Relaxed point defects in GaIn3O6 (Cm)

Each is one defect in a periodic cell, named by the atoms that it adds and removes. Nearby atoms may have rearranged, and its site needn't be the most stable one. Unless it was free, the lattice is the bulk crystal's, which may come from another functional.

O in place of one In atom (Ga9In26O55, charge -5), loosely relaxed in r2SCAN:
90
Lattice="0 9.9207 0 7.8893 4.9603 -6.0567 -11.8051 0 -6.1082" pbc="T T T"
In -5.311 4.964 -10.915
In -5.5 8.285 -10.889
In -5.497 11.562 -10.886
In -2.255 6.618 -10.363
O -4.393 6.675 -10.368
O -4.397 9.922 -10.433
O -4.394 13.174 -10.369
In -2.256 13.226 -10.364
In -2.309 9.922 -10.212
O -0.176 6.645 -9.699
O -0.176 13.195 -9.698
O -0.203 9.922 -9.559
O -6.882 4.96 -9.51
O -7.011 8.308 -9.491
O -7.009 11.535 -9.49
O -2.439 4.963 -8.766
O -2.423 8.229 -8.78
O -2.424 11.613 -8.78
In -0.187 4.961 -8.312
In -0.284 8.272 -8.104
In -0.285 11.574 -8.101
In -6.857 3.284 -8.043
In -6.858 6.634 -8.044
In -7.122 9.919 -7.988
O 1.945 4.961 -7.697
O 1.804 8.327 -7.578
O 1.801 11.522 -7.574
O -4.651 3.301 -7.507
O -4.652 6.615 -7.507
O -4.488 9.918 -7.41
Ga -3.675 4.959 -7.295
Ga 2.715 6.658 -7.281
Ga 2.788 9.924 -7.32
Ga 2.719 13.19 -7.279
Ga -3.563 8.241 -7.241
Ga -3.563 11.595 -7.24
O -0.444 3.399 -7.01
O -0.416 6.528 -7.012
O -0.851 9.922 -6.924
O -7.182 1.669 -6.755
O -7.27 4.959 -6.837
O -7.188 8.247 -6.757
O 5.797 8.299 -6.693
O 5.805 11.547 -6.691
O 5.599 4.964 -6.597
O -2.593 7.797 -5.726
O -10.235 9.923 -5.669
O -2.602 12.026 -5.718
O -9.825 3.376 -5.544
O -3.151 4.958 -5.492
O -9.829 6.549 -5.545
O 3.215 9.924 -5.494
O 3.068 6.637 -5.45
O 3.064 13.209 -5.447
In -0.439 3.283 -5.016
In -0.448 6.655 -5.019
In -6.271 1.337 -4.858
In -6.63 4.958 -4.927
In -6.275 8.577 -4.861
In -0.939 9.929 -4.859
O -5.605 3.242 -4.59
O -5.606 6.674 -4.588
O 0.579 8.38 -4.649
O 0.58 11.475 -4.65
O 0.674 4.97 -4.499
O -4.182 9.907 -4.468
In 2.618 8.298 -4.173
In 2.62 11.547 -4.17
In -3.574 3.22 -4.143
In 2.761 4.963 -4.13
In -3.575 6.704 -4.142
O -2.803 9.908 -3.842
O -1.575 3.323 -3.309
O -1.577 6.601 -3.308
O -0.636 9.925 -2.678
O 2.681 3.303 -2.605
O -3.827 4.962 -2.647
O 2.68 6.618 -2.607
O 2.519 9.922 -2.617
O -3.82 2.01 -2.384
O -3.816 7.902 -2.373
In -1.8 1.616 -1.91
In -1.684 4.963 -1.911
In -1.798 8.31 -1.911
Ga 0.971 9.923 -1.468
O 0.474 4.96 -1.426
O 0.399 1.837 -1.287
O 0.4 8.088 -1.291
Ga 1.416 3.353 -1.204
Ga 1.414 6.57 -1.206

O in place of one In atom (Ga9In26O55, charge +2, atomic moments summing to 0.8 μB), loosely relaxed in r2SCAN:
90
Lattice="0 9.9207 0 7.8893 4.9603 -6.0567 -11.8051 0 -6.1082" pbc="T T T"
In -5.357 4.964 -10.96
In -5.344 8.283 -10.964
In -5.378 11.558 -10.961
O -4.287 6.62 -10.576
O -4.33 13.215 -10.512
O -4.319 9.931 -10.438
In -2.246 6.596 -10.249
In -2.266 9.922 -10.198
In -2.274 13.229 -10.248
O -6.839 4.983 -9.536
O -0.212 6.545 -9.536
O -6.795 8.263 -9.516
O -6.823 11.576 -9.506
O -0.238 13.223 -9.495
O -0.203 9.913 -9.349
O -2.435 4.936 -8.695
O -2.381 8.278 -8.658
O -2.381 11.544 -8.623
In -6.839 3.322 -8.059
In -6.848 6.618 -8.064
In -0.2 8.154 -8.113
In -6.812 9.918 -8.05
In -0.276 4.907 -8.026
In -0.233 11.612 -8.049
O -4.685 6.614 -7.568
O 1.886 8.266 -7.581
O -4.689 3.313 -7.547
O 1.863 4.955 -7.539
O -4.672 9.913 -7.523
O 1.845 11.546 -7.474
Ga -3.736 4.968 -7.319
Ga 2.805 6.6 -7.33
Ga -3.727 8.251 -7.321
Ga 2.831 9.909 -7.304
Ga -3.75 11.583 -7.312
Ga 2.792 13.227 -7.302
O -0.725 6.583 -6.861
O -7.288 1.655 -6.847
O -7.298 4.976 -6.823
O 5.853 4.987 -6.783
O -7.295 8.265 -6.842
O 5.845 8.283 -6.76
O 5.824 11.557 -6.758
O -0.61 3.241 -6.73
O -0.589 9.733 -6.456
O -9.861 9.913 -5.575
O -9.774 3.324 -5.508
O -3.23 4.988 -5.519
O -9.796 6.606 -5.516
O 3.111 6.665 -5.484
O -3.235 8.243 -5.519
O 3.256 9.928 -5.486
O -3.262 11.586 -5.518
O 3.136 13.209 -5.47
O -0.095 9.627 -5.197
In -6.655 1.643 -4.953
O 0.69 8.495 -4.981
In -6.735 4.964 -4.901
In -0.293 6.555 -4.934
In -6.705 8.271 -4.936
In -0.071 3.165 -4.802
O -5.671 3.322 -4.432
O 0.812 4.963 -4.393
O -5.702 6.613 -4.385
O -5.645 9.905 -4.443
In -3.6 3.323 -4.18
In -3.59 9.917 -4.217
In 2.891 4.981 -4.136
In -3.637 6.618 -4.145
In 2.97 8.304 -4.14
In 2.941 11.563 -4.105
O 0.808 11.45 -3.905
O -1.576 3.322 -3.402
O -1.57 6.651 -3.378
O -1.585 9.918 -3.337
O -3.762 1.638 -2.623
O 2.8 3.345 -2.597
O -3.769 4.972 -2.616
O 2.735 6.666 -2.645
O -3.775 8.274 -2.6
O 2.803 9.87 -2.622
In -1.598 4.962 -1.95
In -1.608 1.7 -1.948
In -1.622 8.248 -1.9
O 0.602 1.694 -1.549
O 0.547 8.257 -1.531
O 0.551 4.974 -1.409
Ga 1.504 9.896 -1.268
Ga 1.553 3.366 -1.198
Ga 1.496 6.62 -1.211

O in place of one In atom (Ga9In26O55, charge -2, atomic moments summing to 0.9 μB), loosely relaxed in r2SCAN:
90
Lattice="0 9.9207 0 7.8893 4.9603 -6.0567 -11.8051 0 -6.1082" pbc="T T T"
In -5.304 4.964 -11.036
O -4.422 9.904 -10.577
O -4.321 6.654 -10.491
O -4.33 13.177 -10.519
In -2.236 6.615 -10.251
In -2.246 13.21 -10.239
In -2.387 9.912 -10.148
O -6.753 4.953 -9.55
O -0.163 6.603 -9.558
O -0.168 13.235 -9.558
O -6.813 8.261 -9.535
O -6.842 11.57 -9.517
O -0.302 9.918 -9.351
O -2.413 4.957 -8.7
O -2.432 8.237 -8.67
O -2.439 11.597 -8.669
In -6.802 3.297 -8.096
In -0.19 4.967 -8.091
In -6.79 6.614 -8.103
In -0.159 8.181 -8.087
In -6.811 9.918 -8.076
In -0.173 11.656 -8.094
O -4.666 3.325 -7.584
O -4.663 6.6 -7.573
O -4.671 9.92 -7.617
O 1.907 4.956 -7.356
O 1.898 8.26 -7.383
Ga -10.237 3.318 -7.28
Ga -3.717 4.962 -7.326
Ga -10.253 6.584 -7.291
Ga -3.744 8.272 -7.303
Ga -3.759 11.576 -7.305
O 1.861 11.554 -7.344
Ga 2.909 6.603 -7.227
Ga 2.849 9.91 -7.188
Ga 2.865 13.217 -7.216
O 6.031 8.192 -6.952
O -7.212 4.962 -6.868
O 6.018 4.993 -6.865
O 5.977 11.6 -6.902
O -7.141 1.653 -6.789
O -0.702 3.318 -6.838
O -0.705 6.609 -6.822
O -7.141 8.254 -6.8
O -0.74 9.919 -6.742
O -2.06 9.916 -6.531
O -9.727 3.368 -5.476
O -3.356 4.96 -5.499
O -9.743 6.545 -5.483
O -9.806 9.899 -5.502
O -3.878 1.696 -5.437
O 3.44 6.613 -5.45
O -3.872 8.229 -5.43
O 3.496 9.939 -5.45
O 3.343 13.192 -5.425
In 6.339 8.227 -4.983
In -6.418 1.666 -4.92
In -0.029 3.24 -4.936
In -6.915 4.969 -4.914
In -0.037 6.793 -4.91
In -6.435 8.259 -4.925
In 6.324 11.58 -4.937
O 0.887 5.01 -4.442
O 0.91 8.426 -4.358
O -5.805 3.441 -4.194
O -5.807 6.496 -4.175
In -3.693 3.353 -4.072
In 2.952 4.958 -4.115
In -3.69 6.564 -4.082
In 2.9 8.282 -4.118
In -3.611 9.926 -4.055
In 2.821 11.524 -4.09
O 0.792 11.589 -4.076
O -5.73 9.917 -4.048
O -1.597 3.343 -3.552
O -1.589 6.61 -3.521
O -1.616 9.885 -3.51
O -3.792 1.702 -2.592
O 2.846 6.586 -2.553
O -3.802 8.203 -2.555
O 2.85 3.334 -2.542
O -3.769 4.964 -2.532
O 2.859 9.906 -2.522
In -1.323 1.605 -2.211
In -1.525 4.956 -2.056
In -1.492 8.305 -2.1
O 0.605 4.949 -1.435
O 0.624 8.231 -1.379
O 0.662 1.652 -1.289
Ga 1.543 9.89 -1.197

O in place of one In atom (Ga9In26O55, charge -4, atomic moments summing to 0.9 μB), loosely relaxed in r2SCAN:
90
Lattice="0 9.9207 0 7.8893 4.9603 -6.0567 -11.8051 0 -6.1082" pbc="T T T"
In -5.349 4.964 -10.879
In -5.478 8.302 -10.86
In -5.475 11.547 -10.86
In -2.278 6.614 -10.355
O -4.398 6.669 -10.375
O -4.382 9.923 -10.359
O -4.398 13.181 -10.372
In -2.277 13.231 -10.355
In -2.284 9.923 -10.221
O -0.216 6.639 -9.689
O -0.213 13.203 -9.688
O -0.176 9.921 -9.557
O -6.904 4.961 -9.491
O -7.01 8.31 -9.484
O -7.008 11.533 -9.484
O -2.405 8.235 -8.768
O -2.404 11.61 -8.768
O -2.46 4.963 -8.734
In -0.212 4.961 -8.288
In -0.26 8.276 -8.111
In -0.261 11.567 -8.11
In -6.873 3.291 -8.036
In -6.877 6.63 -8.036
In -7.229 9.92 -8.004
O 1.953 4.958 -7.751
O 1.834 8.316 -7.578
O 1.831 11.524 -7.576
O -4.671 3.282 -7.505
O -4.674 6.638 -7.507
Ga -3.714 4.963 -7.29
Ga 2.723 6.638 -7.301
O -4.433 9.921 -7.317
Ga 2.8 9.921 -7.314
Ga 2.722 13.202 -7.298
Ga -3.539 8.233 -7.234
Ga -3.537 11.609 -7.233
O -0.378 3.382 -7.002
O -0.358 6.541 -7.002
O -0.805 9.922 -6.89
O -7.279 1.672 -6.774
O -7.245 4.96 -6.809
O -7.277 8.248 -6.772
O 5.798 8.32 -6.665
O 5.802 11.523 -6.664
O 5.637 4.962 -6.594
O -2.579 2.153 -5.71
O -2.578 7.748 -5.719
O -10.203 9.923 -5.668
O -9.848 3.367 -5.545
O -3.261 4.957 -5.474
O -9.849 6.559 -5.545
O 3.089 6.612 -5.468
O 3.224 9.922 -5.489
O 3.087 13.232 -5.466
In -0.468 3.282 -5.013
In -0.475 6.656 -5.016
In -6.409 1.344 -4.901
In -6.567 4.96 -4.913
In -6.405 8.578 -4.901
In -0.727 9.931 -4.846
O -4.044 9.912 -4.686
O -5.627 3.194 -4.564
O -5.627 6.726 -4.563
O 0.628 8.331 -4.615
O 0.631 11.527 -4.614
O 0.645 4.969 -4.493
In 2.666 8.274 -4.197
In 2.668 11.569 -4.195
In -3.589 3.212 -4.129
In 2.731 4.962 -4.134
In -3.59 6.704 -4.128
O -2.874 9.906 -4.062
O -1.584 3.321 -3.294
O -1.585 6.602 -3.294
O -0.742 9.923 -2.737
O 2.682 3.309 -2.606
O -3.83 4.96 -2.643
O 2.68 6.613 -2.606
O 2.49 9.921 -2.639
O -3.796 1.911 -2.421
O -3.796 8.001 -2.414
In -1.773 1.653 -1.852
In -1.674 4.962 -1.915
In -1.773 8.271 -1.853
Ga 0.983 9.923 -1.452
O 0.472 4.961 -1.407
O 0.401 1.813 -1.308
O 0.4 8.111 -1.308
Ga 1.418 3.348 -1.208
Ga 1.415 6.576 -1.209

Ga in place of one O atom (Ga10In27O53, charge +1), loosely relaxed in r2SCAN:
90
Lattice="0 9.9207 0 7.8893 4.9603 -6.0567 -11.8051 0 -6.1082" pbc="T T T"
In -5.355 8.221 -10.972
In -5.345 11.623 -10.964
In -5.158 5.005 -10.817
O -4.374 9.92 -10.533
In -2.244 6.639 -10.224
O -4.306 6.712 -10.155
In -2.314 9.921 -10.237
O -4.327 13.184 -10.218
In -2.258 13.211 -10.225
O -0.223 6.618 -9.519
O -6.837 8.247 -9.524
O -0.267 9.919 -9.501
O -6.83 11.587 -9.521
O -0.231 13.22 -9.523
O -6.858 4.957 -9.437
O -2.459 4.96 -8.691
O -2.433 8.298 -8.688
O -2.446 11.552 -8.695
In -0.328 4.959 -8.068
In -6.843 9.919 -8.056
In -0.301 11.558 -8.052
In -6.823 3.309 -8.023
In -6.824 6.609 -8.019
In -0.299 8.282 -8.044
O 1.818 4.955 -7.642
O 1.857 8.266 -7.493
O -4.699 9.919 -7.535
O 1.854 11.562 -7.485
Ga 2.726 13.213 -7.456
O -4.704 3.312 -7.421
O -4.709 6.606 -7.4
Ga 2.727 6.617 -7.45
Ga -3.724 4.962 -7.299
Ga -3.73 8.263 -7.332
Ga 2.825 9.915 -7.312
Ga -3.734 11.576 -7.328
O -0.733 3.298 -6.85
O -7.319 1.648 -6.833
O -7.356 4.958 -6.809
O -0.732 6.617 -6.847
O 5.856 8.221 -6.78
O -7.318 8.272 -6.832
O -0.654 9.923 -6.783
O 5.838 11.607 -6.764
Ga 4.676 4.936 -6.257
O 3.464 6.383 -5.668
O 3.449 13.425 -5.652
O -9.889 3.309 -5.552
O -9.909 6.616 -5.552
O -3.16 4.957 -5.516
O -3.174 8.256 -5.545
O -9.989 9.926 -5.525
O 3.294 9.913 -5.501
O -3.191 11.583 -5.537
In -6.67 1.658 -4.934
In -0.194 3.317 -4.938
In -6.724 4.954 -4.914
In -0.217 6.619 -4.926
In -6.67 8.254 -4.931
In -0.05 9.927 -4.88
O 0.914 4.973 -4.58
O 0.951 8.212 -4.471
O -5.624 9.918 -4.5
O -5.671 3.316 -4.373
O -5.68 6.593 -4.367
O 0.951 11.638 -4.45
In -3.564 9.915 -4.253
In -3.605 3.317 -4.211
In -3.611 6.599 -4.221
In 2.975 8.272 -4.136
In 2.983 11.569 -4.147
In 2.844 4.958 -3.911
O -1.564 3.338 -3.42
O -1.573 6.601 -3.4
O -1.509 9.93 -3.38
O -3.776 1.647 -2.68
O -3.814 8.248 -2.719
O 2.73 3.257 -2.599
O -3.773 4.954 -2.613
O 2.728 6.661 -2.602
O 2.754 9.921 -2.604
In -1.613 1.692 -2.046
In -1.66 8.25 -2.011
In -1.645 4.965 -1.934
O 0.525 4.957 -1.523
O 0.466 1.629 -1.43
O 0.458 8.29 -1.442
Ga 1.433 3.293 -1.222
Ga 1.42 6.63 -1.228
Ga 1.466 9.915 -1.237

Ga in place of one O atom (Ga10In27O53, charge +3), loosely relaxed in r2SCAN:
90
Lattice="0 9.9207 0 7.8893 4.9603 -6.0567 -11.8051 0 -6.1082" pbc="T T T"
In -5.416 4.976 -10.991
In -5.373 8.317 -10.923
O -4.407 10.041 -10.512
O -4.407 13.212 -10.5
O -4.443 6.626 -10.367
In -2.377 6.679 -10.3
In -2.325 13.218 -10.283
In -2.331 9.98 -10.185
O -0.322 6.681 -9.561
O -0.226 13.275 -9.558
O -6.833 4.957 -9.49
O -6.829 8.314 -9.461
O -0.244 9.915 -9.524
O -6.96 11.625 -9.527
O -2.562 4.946 -8.718
O -2.49 8.311 -8.698
O -2.344 11.661 -8.637
In -0.528 5.042 -8.232
In -0.082 11.579 -8.158
In -6.835 3.316 -8.039
In -6.795 6.659 -8.023
In -0.325 8.287 -8.047
In -6.864 9.966 -8.04
O 2.057 11.403 -7.554
O -4.696 3.306 -7.467
O 1.833 8.123 -7.524
O -4.677 6.63 -7.417
O -4.662 10.014 -7.444
Ga -3.781 4.96 -7.271
Ga -3.753 8.32 -7.305
Ga 2.775 9.694 -7.26
Ga -3.653 11.633 -7.282
Ga 2.806 6.512 -7.243
Ga 3.65 12.359 -7.234
O 0.016 3.455 -6.912
O -7.311 4.985 -6.861
O -0.578 9.994 -6.856
O -7.345 1.68 -6.825
O 5.842 4.902 -6.806
O -0.709 6.591 -6.833
O -7.197 8.319 -6.78
O 5.437 11.706 -6.789
O 5.804 8.299 -6.715
Ga 1.721 4.37 -6.498
O 3.109 13.243 -5.658
O -9.99 3.387 -5.531
O -3.047 4.878 -5.517
O -9.802 6.608 -5.503
O -3.209 8.32 -5.524
O -9.895 9.953 -5.504
O -2.915 11.74 -5.502
O 3.226 6.571 -5.389
O 3.172 9.922 -5.443
In -0.723 3.145 -5.035
In -6.735 4.998 -4.956
In -6.724 1.657 -4.929
In -0.115 6.549 -4.911
In -6.558 8.315 -4.882
In -0.064 9.904 -4.921
In 6.27 11.63 -4.89
O 0.905 4.752 -4.775
O -5.688 3.329 -4.5
O 0.741 11.712 -4.524
O -5.608 6.593 -4.423
In -3.527 6.595 -4.272
O 0.833 8.211 -4.287
O -5.616 10.009 -4.273
In -3.531 9.963 -4.176
In 2.93 8.282 -4.082
In -3.706 3.317 -4.03
In 2.755 11.591 -4.049
In 2.901 5.025 -3.894
O -1.505 6.546 -3.388
O -1.519 9.985 -3.441
O -1.652 3.325 -3.292
O -3.643 8.201 -2.721
O -3.797 1.618 -2.571
O 2.693 3.342 -2.585
O -3.79 4.946 -2.566
O 2.709 9.94 -2.576
O 2.769 6.662 -2.522
In -1.469 8.313 -2.086
In -1.636 1.657 -1.888
In -1.675 4.978 -1.9
O 0.471 5.036 -1.497
O 0.498 1.671 -1.424
O 0.523 8.263 -1.349
Ga 1.382 3.352 -1.219
Ga 1.485 6.63 -1.16
Ga 1.452 9.948 -1.186

Ga in place of one O atom (Ga10In27O53, charge +5), loosely relaxed in r2SCAN:
90
Lattice="0 9.9207 0 7.8893 4.9603 -6.0567 -11.8051 0 -6.1082" pbc="T T T"
O -4.462 9.921 -10.588
O -4.462 6.661 -10.463
O -4.452 13.189 -10.468
In -2.387 6.683 -10.264
In -2.377 13.16 -10.271
In -2.345 9.919 -10.128
O -0.278 6.647 -9.582
O -0.267 13.194 -9.592
O -6.862 4.962 -9.541
O -6.974 8.25 -9.536
O -0.223 9.91 -9.517
O -6.981 11.6 -9.539
O -2.563 4.96 -8.701
O -2.367 8.226 -8.623
O -2.352 11.62 -8.628
In -0.539 4.955 -8.338
In -6.778 6.635 -8.051
In -0.061 8.232 -8.124
In -6.845 9.932 -8.058
In -0.049 11.591 -8.141
In -6.784 3.293 -8.048
O 2.077 8.26 -7.589
O 2.08 11.558 -7.592
O -4.633 9.938 -7.45
O -4.668 3.303 -7.446
O -4.671 6.621 -7.448
Ga -3.771 4.963 -7.253
Ga -3.683 8.267 -7.288
Ga 2.774 9.908 -7.259
Ga -3.659 11.596 -7.283
Ga 3.556 7.185 -7.161
Ga 3.574 12.614 -7.165
O 0.189 3.575 -6.91
O -7.33 4.966 -6.926
O 0.193 6.304 -6.897
O -0.427 9.915 -6.911
O -7.264 1.647 -6.839
O 5.825 4.959 -6.843
O -7.249 8.287 -6.844
O 5.287 8.099 -6.736
O 5.312 11.729 -6.738
Ga 1.62 4.903 -6.219
O 2.913 3.569 -5.667
O 2.897 6.26 -5.7
O -9.888 3.374 -5.483
O -2.914 4.964 -5.542
O -9.878 6.545 -5.484
O -3.022 8.203 -5.529
O -2.943 11.688 -5.532
O -9.916 9.924 -5.433
O 2.973 9.918 -5.372
In -0.531 3.254 -4.994
In -6.804 4.965 -5.01
In -0.446 6.591 -4.951
In 0.004 9.904 -4.962
In -6.646 1.639 -4.938
In 6.399 4.963 -4.916
In -6.628 8.294 -4.943
In 6.269 8.264 -4.903
In 6.274 11.584 -4.892
O -5.66 3.353 -4.535
O 0.774 4.908 -4.528
O -5.66 6.573 -4.524
O 0.734 8.124 -4.352
O 0.708 11.696 -4.359
O -5.601 9.932 -4.304
In -3.649 3.331 -4.152
In -3.639 6.604 -4.17
In -3.503 9.928 -4.247
In 2.729 11.577 -3.962
In 2.742 8.295 -3.93
In 2.858 4.961 -3.782
O -1.48 9.918 -3.507
O -1.604 3.359 -3.294
O -1.599 6.565 -3.305
O -3.683 1.628 -2.722
O -3.678 8.289 -2.713
O -3.791 4.965 -2.614
O 2.67 3.296 -2.512
O 2.669 6.628 -2.516
O 2.658 9.936 -2.504
In -1.508 1.6 -2.066
In -1.505 8.321 -2.067
In -1.766 4.962 -1.883
O 0.337 4.963 -1.379
O 0.478 1.675 -1.318
O 0.485 8.251 -1.323
Ga 1.387 3.336 -1.131
Ga 1.389 6.588 -1.129
Ga 1.429 9.928 -1.101

Ga in place of one O atom (Ga10In27O53, charge -1), loosely relaxed in r2SCAN:
90
Lattice="0 9.9207 0 7.8893 4.9603 -6.0567 -11.8051 0 -6.1082" pbc="T T T"
In -5.268 11.582 -10.969
In -5.275 8.14 -10.932
O -4.384 6.406 -10.442
O -4.37 9.863 -10.408
In -2.32 6.591 -10.155
In -2.304 9.879 -10.187
O -4.402 13.219 -10.149
In -2.299 13.156 -10.086
O -7.012 5.014 -9.781
O -0.252 6.602 -9.561
O -6.831 8.269 -9.579
O -0.236 9.915 -9.552
O -6.82 11.579 -9.598
O -0.229 13.213 -9.545
O -2.434 4.951 -8.662
O -2.463 8.255 -8.672
O -2.427 11.51 -8.637
In -6.678 3.329 -8.239
In -6.774 6.604 -8.189
In -0.284 4.962 -8.078
In -0.27 8.288 -8.079
In -6.793 9.932 -8.101
In -0.226 11.554 -8.066
O 1.823 4.972 -7.616
O -4.667 6.615 -7.488
O 1.855 8.313 -7.543
O -4.667 9.923 -7.461
O 1.905 11.62 -7.521
O -4.644 3.304 -7.386
Ga 2.681 6.641 -7.366
Ga -3.7 4.967 -7.262
Ga -10.272 6.586 -7.283
Ga -3.717 8.268 -7.257
Ga 2.822 9.949 -7.314
Ga 2.781 13.279 -7.346
Ga -3.688 11.564 -7.24
O -7.242 4.937 -6.997
O -7.245 1.706 -6.932
O -0.765 3.292 -6.9
O -0.713 6.634 -6.879
O -7.286 8.253 -6.908
O -0.647 9.927 -6.806
O 5.891 8.3 -6.719
O 5.838 11.495 -6.732
O 3.39 3.591 -5.561
In 7.241 4.73 -5.566
Ga 4.602 5.308 -5.616
O -10.117 9.847 -5.557
O -9.946 3.251 -5.51
O -3.121 4.975 -5.474
O 3.07 6.54 -5.48
O -9.949 6.586 -5.472
O -3.145 8.261 -5.472
O 3.266 9.944 -5.517
O -3.109 11.584 -5.458
In -6.707 1.666 -4.995
In -6.732 4.973 -5.036
In -6.688 8.265 -4.984
In -0.39 3.284 -4.949
In -0.283 6.703 -4.935
In -0.187 9.999 -4.844
O 0.695 4.958 -4.553
O -5.654 6.6 -4.459
O 0.866 8.307 -4.462
O -5.637 9.931 -4.508
O 0.921 11.687 -4.535
O -5.698 3.333 -4.446
In -3.653 3.329 -4.152
In 2.917 8.301 -4.153
In 2.976 11.627 -4.232
In -3.606 6.623 -4.116
In -3.591 9.923 -4.149
In 2.565 4.929 -3.77
O -1.622 3.27 -3.328
O -1.567 6.643 -3.339
O -1.566 9.965 -3.263
O 2.819 9.966 -2.676
O -3.858 1.675 -2.624
O 2.724 3.199 -2.581
O -3.772 4.97 -2.609
O 2.78 6.651 -2.572
O -3.733 8.32 -2.566
In -1.582 4.949 -1.952
In -1.77 1.651 -1.854
In -1.552 8.242 -1.856
O 0.681 8.205 -1.565
O 0.474 1.574 -1.451
O 0.623 4.922 -1.53
Ga 1.552 9.882 -1.347
Ga 1.445 3.212 -1.197

Ga in place of one O atom (Ga10In27O53, charge -3), loosely relaxed in r2SCAN:
90
Lattice="0 9.9207 0 7.8893 4.9603 -6.0567 -11.8051 0 -6.1082" pbc="T T T"
In -5.259 4.762 -11.078
In -5.309 8.134 -11.017
In -5.358 11.498 -11.02
O -4.319 9.84 -10.488
O -4.293 6.484 -10.427
O -4.277 13.065 -10.287
In -2.242 6.597 -10.239
In -2.27 9.925 -10.208
In -2.232 13.191 -10.216
O -6.777 8.256 -9.56
O -6.829 11.56 -9.557
O -6.776 4.924 -9.518
O -0.215 6.621 -9.492
O -0.228 9.941 -9.469
O -0.218 13.226 -9.46
O -2.427 4.944 -8.674
O -2.434 8.262 -8.697
O -2.386 11.561 -8.665
In -6.796 3.294 -8.084
In -6.791 6.592 -8.118
In -6.801 9.909 -8.083
In -0.335 4.957 -8.002
In -0.283 8.291 -8.045
In -0.208 11.597 -8
O 1.744 5.028 -7.594
O -4.664 9.926 -7.574
O -4.665 3.309 -7.494
O -4.671 6.619 -7.536
Ga 2.701 6.681 -7.454
O 1.84 8.355 -7.55
O 1.92 11.626 -7.544
Ga -10.23 3.321 -7.262
Ga -3.737 4.968 -7.317
Ga -10.222 6.611 -7.307
Ga -3.722 8.273 -7.324
Ga 2.87 9.984 -7.339
Ga -3.703 11.575 -7.333
Ga 2.859 13.367 -7.265
O -7.252 1.644 -6.85
O -7.322 4.958 -6.889
O -7.27 8.243 -6.885
O -0.722 6.65 -6.813
O 5.896 8.427 -6.789
O -0.697 9.943 -6.819
O 5.812 11.498 -6.808
O -0.653 3.302 -6.718
Ga 4.715 5.173 -6.609
O 3.246 6.605 -5.584
O -3.195 8.271 -5.552
O -3.189 11.551 -5.562
O -9.702 3.311 -5.479
O -3.184 4.998 -5.544
O -9.697 6.595 -5.51
O -9.736 9.877 -5.502
O 3.29 9.945 -5.519
O 2.564 13.188 -5.371
In -6.787 4.971 -4.967
In -6.667 1.685 -4.918
In 0.148 3.273 -4.866
In -0.178 6.635 -4.895
In -6.753 8.247 -4.948
In -0.254 9.875 -4.878
O -5.64 3.373 -4.567
O -5.672 9.894 -4.594
O -5.682 6.597 -4.527
O 0.918 8.271 -4.446
In -3.548 3.324 -4.244
O 0.821 5.053 -4.167
In -3.627 6.621 -4.177
In 2.975 8.27 -4.186
In -3.632 9.922 -4.184
In 2.925 4.955 -4.059
O 0.797 11.423 -4.132
In 2.891 11.512 -4.085
O -1.479 3.276 -3.45
O -1.575 6.658 -3.399
O -1.632 9.84 -3.381
O -4.056 1.739 -2.895
O -3.765 4.956 -2.68
O -3.877 8.227 -2.742
O 2.802 3.284 -2.564
O 2.821 6.634 -2.624
O 2.821 9.878 -2.583
In -1.496 4.969 -2.055
In -1.525 1.696 -1.904
In -1.602 8.261 -1.88
O 0.616 8.248 -1.389
O 0.642 1.665 -1.299
O 0.628 4.969 -1.339
Ga 1.55 9.904 -1.192

Ga in place of one O atom (Ga10In27O53, charge +4, atomic moments summing to 0.7 μB), loosely relaxed in r2SCAN:
90
Lattice="0 9.9207 0 7.8893 4.9603 -6.0567 -11.8051 0 -6.1082" pbc="T T T"
O -4.441 9.919 -10.704
O -4.438 6.655 -10.539
O -4.433 13.185 -10.539
In -2.376 6.671 -10.272
In -2.369 13.168 -10.275
In -2.355 9.919 -10.144
O -0.305 6.643 -9.555
O -0.297 13.199 -9.558
O -6.826 4.958 -9.494
O -6.934 8.242 -9.499
O -0.242 9.917 -9.483
O -6.937 11.597 -9.501
O -2.565 4.957 -8.701
O -2.42 8.238 -8.651
O -2.415 11.604 -8.653
In -0.532 4.96 -8.268
In -0.116 8.24 -8.085
In -0.109 11.596 -8.094
In -6.83 3.288 -8.005
In -6.825 6.631 -8.006
In -6.872 9.922 -8.022
O -4.71 3.299 -7.492
O -4.707 6.615 -7.493
O 2.054 8.285 -7.538
O -4.693 9.924 -7.539
O 2.059 11.548 -7.541
Ga -3.815 4.956 -7.291
Ga -3.737 8.265 -7.32
Ga 2.816 9.915 -7.261
Ga -3.73 11.58 -7.319
Ga 3.546 7.207 -7.164
Ga 3.56 12.615 -7.17
O 0.063 3.5 -6.874
O -7.354 4.961 -6.868
O 0.043 6.417 -6.868
O -0.528 9.921 -6.886
O -7.294 1.639 -6.8
O 5.818 4.955 -6.838
O 5.335 8.109 -6.759
O -7.289 8.283 -6.801
O 5.349 11.724 -6.762
Ga 1.789 4.934 -6.384
O 3.016 3.529 -5.602
O -3.054 4.955 -5.56
O 3 6.363 -5.606
O -9.873 3.369 -5.496
O -9.867 6.547 -5.495
O -3.158 8.241 -5.546
O -9.906 9.921 -5.458
O -3.131 11.612 -5.546
O 3.18 9.918 -5.396
In -6.796 4.962 -4.957
In -0.072 9.918 -4.952
In -6.67 1.642 -4.898
In -0.342 3.28 -4.904
In 6.386 4.958 -4.905
In -0.297 6.617 -4.886
In -6.657 8.282 -4.901
In 6.263 8.261 -4.897
In 6.266 11.58 -4.892
O 0.919 4.937 -4.631
O -5.67 3.342 -4.489
O -5.665 6.578 -4.491
O 0.791 8.21 -4.32
O -5.655 9.926 -4.262
O 0.784 11.633 -4.332
In -3.631 3.321 -4.201
In -3.622 6.598 -4.211
In -3.563 9.922 -4.225
In 2.813 8.289 -3.98
In 2.809 11.56 -3.993
In 2.913 4.959 -3.806
O -1.524 9.919 -3.491
O -1.58 3.356 -3.326
O -1.572 6.558 -3.335
O -3.678 1.652 -2.713
O -3.669 8.259 -2.715
O -3.779 4.96 -2.628
O 2.697 3.293 -2.52
O 2.696 6.627 -2.522
O 2.691 9.925 -2.518
In -1.51 8.309 -2.055
In -1.518 1.606 -2.05
In -1.761 4.959 -1.884
O 0.375 4.96 -1.458
O 0.492 1.672 -1.352
O 0.496 8.247 -1.351
Ga 1.404 3.332 -1.143
Ga 1.407 6.588 -1.141
Ga 1.441 9.922 -1.128
